Relaxed surfaces of Fe6Ga2B (Fm-3m)

Miller indices refer to the conventional cell with roughly a = 7.5 Å. A slab's termination, or an adsorbate's site, needn't be the most stable one. Unless it was free, the lattice is the bulk crystal's, which may come from another functional.

A (111) slab (2 B, 12 Fe and 4 Ga atoms, net moment 30.3 μB), relaxed in r2SCAN:
18
Lattice="5.3092 0 0 -2.6546 4.5979 0 0 0 20.7679" pbc="T T F"
Ga 2.655 1.533 6.887
Fe 0 1.636 7.096
Fe -1.238 3.78 7.096
Fe 1.238 3.78 7.096
B 0 0 8.163
Ga 0 3.065 9.287
Fe 1.398 0.807 9.375
Fe 3.912 0.807 9.375
Fe 2.655 2.984 9.375
Fe 2.655 0.081 11.393
Fe 1.398 2.258 11.393
Fe 3.912 2.258 11.393
Ga 0 0 11.481
B 0 3.065 12.604
Fe 0 1.429 13.672
Fe -1.417 3.883 13.672
Fe 1.417 3.883 13.672
Ga 2.655 1.533 13.881

A (111) slab with F added as an adsorbate (6 B, 1 F, 36 Fe and 12 Ga atoms, net moment 91.3 μB), relaxed in r2SCAN with the first 27 atoms held:
55
Lattice="0 9.1958 0 -7.9638 4.5979 0 0 0 20.7679" pbc="T T F"
Ga -2.655 1.533 5.637
Ga -5.309 6.131 5.637
Ga 0 6.131 5.637
Fe 0 1.636 5.846
Fe -6.547 3.78 5.846
Fe -4.072 3.78 5.846
Fe -1.238 3.78 5.846
Fe -2.655 6.234 5.846
Fe -6.726 8.378 5.846
Fe -3.892 8.378 5.846
Fe -1.417 8.378 5.846
Fe -5.309 10.832 5.846
B 0 0 6.913
B -2.655 4.598 6.913
B -5.309 9.196 6.913
Ga -5.309 3.065 8.037
Ga 0 3.065 8.037
Ga -2.655 7.663 8.037
Fe -1.398 0.807 8.125
Fe -2.655 2.984 8.125
Fe -6.566 5.405 8.125
Fe -4.052 5.405 8.125
Fe -1.257 5.405 8.125
Fe -5.309 7.582 8.125
Fe 0 7.582 8.125
Fe -6.707 10.003 8.125
Fe -3.912 10.003 8.125
Fe -3.907 2.256 10.127
Fe 0 4.684 10.127
Fe -4.057 6.854 10.127
Fe -1.397 2.248 10.155
Ga -2.655 4.598 10.237
Fe -5.319 4.684 10.155
Fe -6.567 6.845 10.155
Fe -1.248 6.863 10.155
Ga -5.309 9.196 10.237
Fe -2.645 9.282 10.155
Fe -6.716 11.461 10.155
Ga 0 0 10.251
B -5.288 3.053 11.336
B 0 3.089 11.337
B -2.676 7.651 11.336
Fe -1.446 3.813 12.418
Fe -3.94 3.945 12.418
Fe -2.578 6.038 12.419
Fe -6.518 8.411 12.418
Fe -4.024 8.543 12.418
Fe -5.386 10.636 12.419
Fe 0 1.511 12.495
Fe -6.655 3.843 12.495
Fe -1.309 8.441 12.495
Ga -2.755 1.592 12.61
Ga 0 6.015 12.61
Ga -5.208 6.19 12.61
F 0 0 13.86

A (111) slab (6 B, 36 Fe and 12 Ga atoms, net moment 91.2 μB), relaxed in r2SCAN with the first 27 atoms held:
54
Lattice="0 9.1958 0 -7.9638 4.5979 0 0 0 20.7679" pbc="T T F"
Ga -2.655 1.533 5.637
Ga -5.309 6.131 5.637
Ga 0 6.131 5.637
Fe 0 1.636 5.846
Fe -6.547 3.78 5.846
Fe -4.072 3.78 5.846
Fe -1.238 3.78 5.846
Fe -2.655 6.234 5.846
Fe -6.726 8.378 5.846
Fe -3.892 8.378 5.846
Fe -1.417 8.378 5.846
Fe -5.309 10.832 5.846
B 0 0 6.913
B -2.655 4.598 6.913
B -5.309 9.196 6.913
Ga -5.309 3.065 8.037
Ga 0 3.065 8.037
Ga -2.655 7.663 8.037
Fe -1.398 0.807 8.125
Fe -2.655 2.984 8.125
Fe -6.566 5.405 8.125
Fe -4.052 5.405 8.125
Fe -1.257 5.405 8.125
Fe -5.309 7.582 8.125
Fe 0 7.582 8.125
Fe -6.707 10.003 8.125
Fe -3.912 10.003 8.125
Fe -3.915 2.261 10.147
Fe -1.401 2.258 10.145
Fe -5.307 4.683 10.145
Fe 0 4.675 10.148
Fe -6.562 6.856 10.145
Fe -4.049 6.859 10.147
Fe -1.255 6.853 10.145
Fe -2.656 9.281 10.145
Fe -6.709 11.451 10.145
Ga 0 0 10.234
Ga -2.655 4.598 10.224
Ga -5.309 9.196 10.224
B -5.317 3.07 11.357
B 0 3.056 11.358
B -2.647 7.668 11.357
Fe 0 1.427 12.437
Fe -6.728 3.885 12.436
Fe -3.89 3.884 12.417
Fe -1.418 3.887 12.417
Fe -2.656 6.025 12.418
Fe -6.546 8.485 12.417
Fe -4.074 8.482 12.417
Fe -1.236 8.483 12.436
Fe -5.307 10.623 12.418
Ga -2.655 1.534 12.646
Ga -5.309 6.132 12.646
Ga 0 6.131 12.646
